Relaxed structures from a DFT study of gaseous MoH3; name: molybdenum trihydride

They can include metastable forms and fragments. An ion may have rearranged or come apart. Learned potentials proposed many of the starting structures.

The neutral form of MoH3 (3 H and 1 Mo atoms, quartet), relaxed in ωB97X-D3(BJ):
4
pbc="F F F"
Mo -0.147 -0.01 0.437
H 0.408 -1.536 -0.061
H -1.393 0.455 -0.619
H 1.131 1.091 0.243

The cation of MoH3 (3 H and 1 Mo atoms, charge +1, quintet), relaxed in ωB97X-D3(BJ):
4
pbc="F F F"
Mo 0.5 -0.356 -0.971
H 0.397 -1.289 0.404
H -0.471 1.11 0.018
H -0.426 0.535 0.549

The anion of MoH3 (3 H and 1 Mo atoms, charge -1, quintet), relaxed in ωB97X-D3(BJ):
4
pbc="F F F"
Mo 0.112 0.107 0.05
H 0.046 -1.651 -0.242
H -1.592 0.206 -0.47
H 1.434 1.338 0.662
